Relaxed structures from a DFT study of S substituting for Ti at the (131) twin boundary in C54 TiSi2

They can include metastable forms and reference structures, such as a clean host or a free molecule. Learned potentials proposed many of the starting structures, and made any amorphous part.

A slab (SSi96Ti47), relaxed in r2SCAN with the first 24 atoms held:
144
Lattice="6.2638 7.4844 0 -3.5063 7.4844 0 0 0 38.73" pbc="T T F"
Si 1.315 4.378 17.936
Si 2.694 11.862 17.936
Ti 0.093 6.913 18.009
Ti 4.978 6.913 18.009
Si -1.007 9.375 18.069
Si 3.877 9.375 18.069
Si -2.359 6.437 18.291
Si 2.526 6.437 18.291
Si 0.026 1.689 18.4
Si 1.405 9.173 18.4
Ti -1.11 4.064 18.481
Ti 0.269 11.548 18.481
Ti 1.395 2.971 20.236
Si 0.334 5.364 20.227
Ti 2.774 10.455 20.236
Si 1.713 12.848 20.227
Si -0.907 8.068 20.274
Si 3.978 8.069 20.274
Si 0.205 0.783 20.758
Ti -2.143 5.876 20.789
Ti 2.742 5.876 20.789
Si 1.584 8.267 20.758
Si -1.062 3.403 20.951
Si 0.317 10.887 20.951
S 1.31 10.149 4.915
Ti 1.324 11.98 6.438
Si 3.659 7.014 6.487
Si 1.187 1.904 6.563
Ti 0.039 4.439 6.58
Si -1.289 7.204 6.56
Si 2.435 9.543 6.602
Si 2.593 14.147 7.037
Si 1.244 6.58 7.086
Ti 4.943 9.153 7.101
Si 3.805 11.549 7.121
Si 2.462 3.977 7.254
Si 1.285 10.447 8.648
Si -1.214 5.563 8.712
Si 3.665 5.608 8.684
Si -0.045 2.959 8.836
Ti -2.431 7.959 8.837
Ti 2.491 8 8.771
Ti 1.223 5.104 9.335
Si 0.053 7.594 9.332
Si -1.136 10.107 9.347
Si 3.759 10.175 9.296
Ti 2.6 12.623 9.32
Si 4.913 7.618 9.374
Si 1.317 8.997 11.006
Ti 0.157 11.47 11.046
Si -0.059 1.491 11.08
Ti -1.224 3.973 11.096
Si -2.398 6.445 11.111
Si 2.484 6.467 11.096
Si 0.046 6.129 11.584
Si 4.932 6.123 11.619
Ti -1.11 8.591 11.643
Ti 3.757 8.61 11.635
Si 2.59 11.078 11.646
Si 1.223 3.588 11.656
Si 2.488 4.992 13.303
Si 3.868 12.467 13.315
Ti 1.316 7.464 13.356
Ti 6.203 7.458 13.374
Si 0.147 9.943 13.384
Si 5.036 9.932 13.401
Si 1.217 2.108 13.904
Ti 0.052 4.59 13.932
Si 2.592 9.6 13.891
Ti 1.427 12.078 13.93
Si -1.123 7.063 13.962
Si 3.757 7.074 13.964
Ti 2.49 3.463 15.623
Si 0.142 8.468 15.626
Si 5.027 8.467 15.632
Ti 3.868 10.944 15.626
Si 1.338 5.951 15.654
Si 2.718 13.431 15.659
Si 0.044 3.075 16.227
Si -1.096 5.588 16.16
Si 3.788 5.593 16.159
Si 1.421 10.559 16.224
Ti -2.293 8.087 16.255
Ti 2.59 8.089 16.254
Ti 0.246 6.984 22.455
Ti 5.131 6.984 22.455
Si -0.931 9.444 22.499
Si 3.954 9.443 22.5
Si 1.445 4.513 22.565
Si 2.824 11.997 22.565
Ti 0.141 2.384 23.061
Si -1.003 4.841 23.061
Si 3.882 4.841 23.062
Si -2.203 7.376 23.123
Si 2.682 7.376 23.123
Ti 1.52 9.868 23.061
Ti 2.593 3.526 24.824
Si 1.42 5.994 24.792
Si 0.264 8.531 24.842
Si 5.15 8.531 24.842
Ti 3.971 11.011 24.824
Si 2.799 13.479 24.792
Si -2.181 8.865 25.34
Si 2.704 8.864 25.34
Si 0.152 3.91 25.412
Ti -1.022 6.394 25.377
Ti 3.863 6.394 25.377
Si 1.53 11.395 25.412
Si -1.117 2.518 27.073
Si -2.294 5.048 27.125
Si 2.591 5.048 27.125
Ti -3.458 7.524 27.082
Ti 1.427 7.524 27.083
Si 0.262 10.003 27.073
Si 0.147 5.389 27.643
Si 1.526 12.873 27.643
Ti 1.327 2.906 27.66
Si -1.018 7.916 27.689
Si 3.867 7.915 27.689
Ti 2.706 10.39 27.66
Si 0.064 1.584 29.442
Ti -1.118 4.066 29.436
Si -2.297 6.534 29.371
Si 2.588 6.534 29.371
Si 1.442 9.068 29.442
Ti 0.261 11.55 29.436
Ti 0.142 6.908 29.941
Ti 5.027 6.908 29.941
Si -0.981 9.385 29.921
Si 3.904 9.385 29.921
Si 1.33 4.484 30.04
Si 2.709 11.968 30.04
Si 0.063 2.947 31.633
Ti -2.282 8.081 31.645
Ti 2.603 8.082 31.646
Si 1.442 10.431 31.633
Si -1.16 5.635 31.718
Si 3.725 5.635 31.718
Ti 2.52 3.412 32.199
Si 1.282 5.928 32.206
Si 0.138 8.35 32.239
Si 5.023 8.35 32.239
Ti 3.899 10.897 32.199
Si 2.661 13.412 32.206

A slab (SSi96Ti47), relaxed in r2SCAN with the first 24 atoms held:
144
Lattice="6.2638 7.4844 0 -3.5063 7.4844 0 0 0 38.73" pbc="T T F"
Si 1.315 4.378 17.936
Si 2.694 11.862 17.936
Ti 0.093 6.913 18.009
Ti 4.978 6.913 18.009
Si -1.007 9.375 18.069
Si 3.877 9.375 18.069
Si -2.359 6.437 18.291
Si 2.526 6.437 18.291
Si 0.026 1.689 18.4
Si 1.405 9.173 18.4
Ti -1.11 4.064 18.481
Ti 0.269 11.548 18.481
Ti 1.395 2.971 20.236
Si 0.334 5.364 20.227
Ti 2.774 10.455 20.236
Si 1.713 12.848 20.227
Si -0.907 8.068 20.274
Si 3.978 8.069 20.274
Si 0.205 0.783 20.758
Ti -2.143 5.876 20.789
Ti 2.742 5.876 20.789
Si 1.584 8.267 20.758
Si -1.062 3.403 20.951
Si 0.317 10.887 20.951
Si 1.093 1.935 6.495
Ti -0.033 4.476 6.539
Si -1.267 6.989 6.534
Si 3.618 6.989 6.534
Si 2.472 9.42 6.495
Ti 1.345 11.96 6.539
Si 1.173 6.691 7.026
Si 2.552 14.176 7.026
Si 2.395 4.011 7.105
Ti 0.053 9.141 7.096
Ti 4.938 9.141 7.096
Si 3.773 11.496 7.105
Si -1.223 5.549 8.695
Si 3.662 5.549 8.695
Si -0.027 2.968 8.813
Ti -2.409 7.976 8.791
Ti 2.476 7.976 8.791
Si 1.352 10.452 8.813
Ti 1.216 5.13 9.306
Si -1.108 10.135 9.293
Si 3.777 10.134 9.293
Ti 2.594 12.614 9.306
Si 0.038 7.598 9.37
Si 4.923 7.598 9.37
Si -0.063 1.495 11.052
Ti -1.227 3.973 11.074
Si -2.404 6.454 11.096
Si 2.482 6.454 11.096
Si 1.316 8.979 11.052
Ti 0.152 11.457 11.074
Si 0.042 6.115 11.611
Si 4.927 6.115 11.611
Ti -1.122 8.591 11.649
Ti 3.763 8.591 11.649
Si 1.215 3.589 11.653
Si 2.594 11.073 11.653
Si 2.49 4.988 13.308
Si 3.869 12.472 13.308
Ti 1.314 7.462 13.361
Ti 6.199 7.462 13.361
Si 0.15 9.936 13.394
Si 5.035 9.936 13.394
Si 1.216 2.11 13.899
Ti 0.051 4.591 13.93
Si 2.595 9.594 13.899
Ti 1.429 12.076 13.93
Si -1.127 7.067 13.966
Si 3.758 7.067 13.967
Ti 2.49 3.461 15.627
Si 0.143 8.467 15.631
Si 5.028 8.467 15.632
Ti 3.869 10.945 15.626
Si 1.339 5.949 15.658
Si 2.718 13.433 15.657
Si 0.044 3.076 16.224
Si -1.095 5.59 16.16
Si 3.79 5.59 16.16
Si 1.423 10.56 16.224
Ti -2.293 8.087 16.255
Ti 2.592 8.088 16.256
Ti 0.249 6.984 22.459
Ti 5.13 6.983 22.453
Si -0.928 9.443 22.502
Si 3.953 9.443 22.499
Si 1.448 4.513 22.568
Si 2.822 11.997 22.562
Ti 0.142 2.381 23.054
Si -1.003 4.837 23.054
Si 3.88 4.843 23.066
Si -2.202 7.376 23.119
Si 2.685 7.375 23.125
Ti 1.52 9.869 23.064
Ti 2.596 3.527 24.832
Si 1.424 5.997 24.796
Si 0.267 8.53 24.844
Si 5.149 8.527 24.835
Ti 3.972 11.009 24.821
Si 2.794 13.477 24.786
Si -2.182 8.86 25.331
Si 2.704 8.865 25.347
Si 0.15 3.908 25.396
Ti -1.026 6.39 25.357
Ti 3.862 6.391 25.392
Si 1.536 11.398 25.427
Si -1.123 2.509 27.049
Si -2.294 5.043 27.11
Si 2.611 5.04 27.147
Ti -3.466 7.516 27.078
Ti 1.438 7.523 27.091
Si 0.272 10.006 27.075
Ti 1.326 2.904 27.649
Si 0.167 5.383 27.614
Si -1.019 7.931 27.679
Si 3.871 7.915 27.699
Ti 2.708 10.393 27.678
Si 1.529 12.863 27.679
Si -2.293 6.533 29.336
Si 0.04 1.584 29.398
Ti -1.131 4.074 29.378
Si 2.618 6.543 29.437
Si 1.433 9.106 29.486
Ti 0.271 11.546 29.535
Si -1.014 9.306 29.832
Si 1.269 4.527 29.945
Ti 0.145 6.93 29.852
Si 3.901 9.389 29.94
Ti 5.061 6.931 29.97
Si 2.731 11.978 30.094
Si 0.082 2.998 31.478
Si -1.141 5.642 31.65
Ti -2.314 8.07 31.629
Ti 2.573 8.052 31.674
Si 1.654 10.366 31.677
Si 1.183 6 32.133
Si 3.914 5.985 32.064
Ti 4 10.928 32.249
S -0.152 11.378 32.197
Si 0.11 8.149 32.281
Si 5.004 8.418 32.265
Si 2.768 13.401 32.311

A slab (SSi96Ti47), relaxed in r2SCAN with the first 24 atoms held:
144
Lattice="6.2638 7.4844 0 -3.5063 7.4844 0 0 0 38.73" pbc="T T F"
Si 1.315 4.378 17.936
Si 2.694 11.862 17.936
Ti 0.093 6.913 18.009
Ti 4.978 6.913 18.009
Si -1.007 9.375 18.069
Si 3.877 9.375 18.069
Si -2.359 6.437 18.291
Si 2.526 6.437 18.291
Si 0.026 1.689 18.4
Si 1.405 9.173 18.4
Ti -1.11 4.064 18.481
Ti 0.269 11.548 18.481
Ti 1.395 2.971 20.236
Si 0.334 5.364 20.227
Ti 2.774 10.455 20.236
Si 1.713 12.848 20.227
Si -0.907 8.068 20.274
Si 3.978 8.069 20.274
Si 0.205 0.783 20.758
Ti -2.143 5.876 20.789
Ti 2.742 5.876 20.789
Si 1.584 8.267 20.758
Si -1.062 3.403 20.951
Si 0.317 10.887 20.951
Si 3.61 7.015 6.5
Si -1.335 7.186 6.516
Ti 1.339 11.991 6.483
Si 1.156 1.904 6.561
Ti 0.018 4.462 6.581
Si 2.256 9.53 6.611
Si 1.203 6.626 7.084
Ti 4.898 9.156 7.09
Si 2.553 14.139 7.058
Si 2.455 3.986 7.213
Si 3.787 11.528 7.154
Si -1.226 5.585 8.684
Si 3.666 5.591 8.689
Si 1.287 10.43 8.697
Si -0.058 2.958 8.829
Ti -2.43 7.962 8.822
Ti 2.493 8 8.783
Ti 1.214 5.106 9.316
Si -1.14 10.117 9.329
Si 3.749 10.18 9.302
Ti 2.588 12.614 9.325
Si 0.051 7.598 9.36
Si 4.912 7.619 9.366
Si 1.317 8.995 11.021
Si -0.062 1.496 11.073
Ti -1.223 3.974 11.097
Si -2.401 6.447 11.108
Si 2.48 6.46 11.097
Ti 0.158 11.462 11.051
Si 0.043 6.131 11.584
Si 4.928 6.117 11.621
Ti -1.114 8.593 11.643
Ti 3.758 8.604 11.643
Si 1.221 3.591 11.651
Si 2.592 11.076 11.655
Si 2.488 4.99 13.304
Si 3.866 12.468 13.314
Ti 1.315 7.461 13.358
Ti 6.199 7.459 13.369
Si 0.145 9.941 13.388
Si 5.035 9.933 13.401
Si 1.216 2.109 13.903
Ti 0.051 4.591 13.93
Si 2.592 9.596 13.895
Ti 1.426 12.076 13.93
Si -1.125 7.065 13.962
Si 3.755 7.07 13.967
Ti 2.489 3.462 15.624
Si 0.142 8.467 15.627
Si 5.027 8.467 15.632
Ti 3.867 10.944 15.627
Si 1.338 5.95 15.655
Si 2.717 13.432 15.658
Si 0.043 3.076 16.227
Si -1.096 5.588 16.16
Si 3.788 5.591 16.16
Si 1.421 10.559 16.225
Ti -2.294 8.088 16.255
Ti 2.59 8.088 16.255
Ti 0.245 6.983 22.455
Ti 5.131 6.984 22.456
Si -0.931 9.443 22.499
Si 3.954 9.443 22.498
Si 1.445 4.513 22.565
Si 2.824 11.995 22.564
Ti 0.141 2.384 23.062
Si -1.003 4.841 23.063
Si 3.882 4.841 23.062
Si -2.202 7.376 23.123
Si 2.683 7.374 23.121
Ti 1.52 9.868 23.061
Ti 2.592 3.525 24.823
Si 1.419 5.995 24.793
Si 0.264 8.531 24.842
Si 5.15 8.527 24.839
Ti 3.971 11.009 24.824
Si 2.8 13.479 24.793
Si -2.182 8.864 25.342
Si 2.705 8.862 25.337
Si 0.152 3.91 25.414
Ti -1.022 6.395 25.378
Ti 3.862 6.391 25.371
Si 1.53 11.395 25.409
Si -1.118 2.514 27.069
Si -2.292 5.047 27.127
Si 2.595 5.046 27.126
Ti -3.453 7.524 27.09
Ti 1.428 7.527 27.085
Si 0.259 10.001 27.069
Si 0.152 5.39 27.639
Si 1.523 12.871 27.633
Ti 1.326 2.902 27.66
Si -1.012 7.914 27.695
Si 3.866 7.905 27.677
Ti 2.702 10.387 27.654
Si 0.059 1.567 29.425
Ti -1.116 4.06 29.407
Si -2.296 6.527 29.373
Si 2.581 6.525 29.358
Si 1.439 9.069 29.44
Ti 0.262 11.549 29.426
Ti 5.013 6.904 29.942
Si -0.999 9.401 29.94
Si 3.903 9.39 29.911
Si 1.329 4.492 30.045
Ti 0.132 6.912 29.984
Si 2.712 11.961 30.012
Si 0.026 2.97 31.542
Ti 2.642 8.06 31.614
Si 1.446 10.479 31.641
Si -1.135 5.552 31.692
Si 3.736 5.618 31.738
Ti -2.277 8.081 31.707
Ti 2.48 3.378 32.243
Si 1.339 5.899 32.236
Si 0.276 8.411 32.164
Si 5.025 8.359 32.241
Ti 3.897 10.888 32.203
Si 2.659 13.392 32.176
S -1.116 8.874 33.74
